Relaxed surfaces of PdPbSe (P213)

Miller indices refer to the conventional cell with roughly a = 6.5 Å. A slab's termination, or an adsorbate's site, needn't be the most stable one. Unless it was free, the lattice is the bulk crystal's, which may come from another functional.

A (110) slab (12 Pb, 12 Pd and 12 Se atoms), relaxed in r2SCAN:
36
Lattice="6.4518 0 0 0 9.1242 0 0 0 28.008" pbc="T T F"
Se 0.385 8.184 7.398
Pb 4.454 0.423 7.76
Pb 5.443 5.765 8.4
Se 1.895 5.343 8.7
Pd 2.261 8.03 9.022
Se 5.714 2.439 9.264
Pd 3.52 3.646 9.388
Pd 6.288 0.115 10.295
Se 4.275 7.657 10.394
Pb 2.256 1.408 10.48
Pd 0.618 4.5 10.623
Pb 1.055 7.036 11.64
Pb 4.264 4.511 11.886
Pb 5.63 1.031 12.813
Se 0.75 3.471 12.878
Pd 3.498 6.996 12.89
Pd 3.103 2.223 12.985
Se 2.517 9.094 13.952
Se 5.743 6.874 14.056
Pd 6.329 4.62 15.023
Se 3.976 3.372 15.13
Pd 0.272 8.971 15.118
Pb 2.404 5.812 15.195
Pb 1.038 2.332 16.122
Pb 4.281 8.932 16.368
Pd 3.844 2.343 17.385
Pb 5.481 5.435 17.528
Se 1.049 8.31 17.614
Pd 3.062 6.728 17.713
Pd 0.294 3.197 18.62
Se 2.489 4.404 18.744
Pd 5.487 7.938 18.986
Se 5.121 1.5 19.309
Pb 2.217 1.078 19.608
Pb 1.228 6.42 20.248
Se 3.611 7.784 20.61

A (100) slab (8 Pb, 8 Pd and 8 Se atoms), relaxed in r2SCAN:
24
Lattice="6.4518 0 0 0 6.4518 0 0 0 27.1165" pbc="T T F"
Se 4.765 0.534 7.825
Pb 4.216 4.145 7.927
Pd 6.257 2.374 8.593
Se 1.217 4.308 9.031
Pb 2.469 1.045 9.572
Pd 6.405 6.37 10.106
Pd 3.207 3.509 10.496
Pb 5.592 2.374 11.236
Se 4.171 5.741 11.196
Pb 0.949 5.571 12.589
Se 2.51 2.422 12.742
Pd 3.432 0.098 13.477
Pd 0.206 3.128 13.639
Se 5.736 0.804 14.375
Pb 4.175 4.107 14.528
Pb 2.366 0.852 15.881
Se 0.945 3.937 15.921
Pd 6.433 6.168 16.62
Pd 3.179 3.308 17.011
Pb 5.695 2.181 17.545
Se 4.443 5.37 18.085
Pd 3.031 0.852 18.523
Pb 0.99 5.533 19.189
Se 1.539 2.692 19.291

A (210) slab (16 Pb, 16 Pd and 16 Se atoms), relaxed in r2SCAN with the first 22 atoms held:
48
Lattice="6.4518 0 0 0 14.4267 0 0 0 25.8687" pbc="T T F"
Se 4.043 1.79 11.126
Se 5.635 5.405 11.145
Pb 5.611 8.97 11.115
Pb 4.067 12.608 11.178
Pd 6.348 2.932 11.353
Pd 3.122 10.052 11.631
Pb 0.841 0.376 11.806
Se 2.409 7.579 11.839
Pb 2.385 4.014 11.868
Se 0.817 11.194 11.857
Pd 0.104 7.074 12.888
Pd 3.329 0.139 12.981
Pb 5.611 3.199 14.001
Se 4.043 10.446 14.012
Se 5.635 14.061 14.03
Pb 4.067 6.837 14.063
Pd 6.348 11.588 14.238
Pd 3.122 4.282 14.516
Se 2.409 1.808 14.724
Se 0.817 5.424 14.742
Pb 0.841 9.032 14.691
Pb 2.385 12.67 14.753
Se 5.842 11.162 8.037
Se 4.108 7.576 8.171
Pb 3.811 3.926 8.271
Pd 6.307 8.752 8.506
Pd 3.717 12.242 8.546
Se 1.901 13.88 8.467
Pb 4.959 0.467 8.55
Se 0.3 3.259 8.576
Pb 2.431 9.768 8.965
Pb 0.894 6.229 9.058
Pd 2.255 1.913 9.383
Pd 0.076 12.83 9.917
Pd 3.414 5.931 10.066
Pd 0.189 1.282 15.803
Pd 3.302 8.81 15.951
Pd 5.481 5.3 16.486
Pb 4.12 0.984 16.811
Pb 5.657 11.872 16.903
Se 3.526 3.954 17.293
Pb 1.733 6.746 17.319
Pd 0.491 9.398 17.323
Se 5.127 7.76 17.402
Pd 3.081 12.888 17.363
Pb 0.586 3.287 17.598
Se 0.882 14.064 17.698
Se 2.616 10.478 17.832

A (211) slab (16 Pb, 16 Pd and 16 Se atoms), relaxed in r2SCAN with the first 21 atoms held:
48
Lattice="9.1242 0 0 0 11.1749 0 0 0 24.7021" pbc="T T F"
Pb 8.033 1.377 10.389
Se 5.717 9.784 10.426
Se 2.281 0.448 11.076
Pb 2.281 3.32 11.076
Se 4.562 6.059 11.06
Pd 2.281 7.271 11.076
Pb 0 8.827 11.133
Pd 6.697 7.51 11.161
Se 5.688 2.334 11.743
Pb 7.935 5.102 11.706
Pd 4.562 0.06 12.224
Pd 0.146 0.06 12.478
Pb 3.471 8.827 13.023
Se 1.155 6.059 13.06
Se 0 2.334 13.694
Pd 6.843 3.546 13.71
Se 6.843 7.898 13.71
Pb 6.843 10.769 13.71
Pd 2.135 3.785 13.795
Pb 4.562 5.102 13.767
Pb 3.372 1.377 14.34
Se 0.059 10.09 7.133
Se 1.43 2.727 7.613
Pb 3.287 4.81 7.637
Pb 6.696 6.934 8.424
Pd 0.089 8.025 8.41
Pb 3.679 1.307 8.527
Se 6.824 4.101 8.468
Pb 3.439 8.61 8.904
Pd 7.662 10.296 9.006
Pd 1.524 10.589 8.98
Se 1.179 5.995 9.137
Pd 9.107 3.755 9.607
Pd 4.684 3.755 9.822
Pd 0.188 7.678 14.71
Se 0.775 10.156 14.806
Pd 4.768 7.495 15.208
Pb 8.127 5.243 15.437
Pd 3.134 10.045 15.436
Se 5.781 2.542 15.872
Pd 5.805 0.077 16.142
Pb 8.532 1.305 16.331
Se 1.516 3.973 16.394
Pd 3.696 5.102 16.398
Pb 2.225 7.403 16.573
Pb 7.124 8.547 16.733
Se 5.869 5.971 17.192
Se 4.509 9.541 17.383
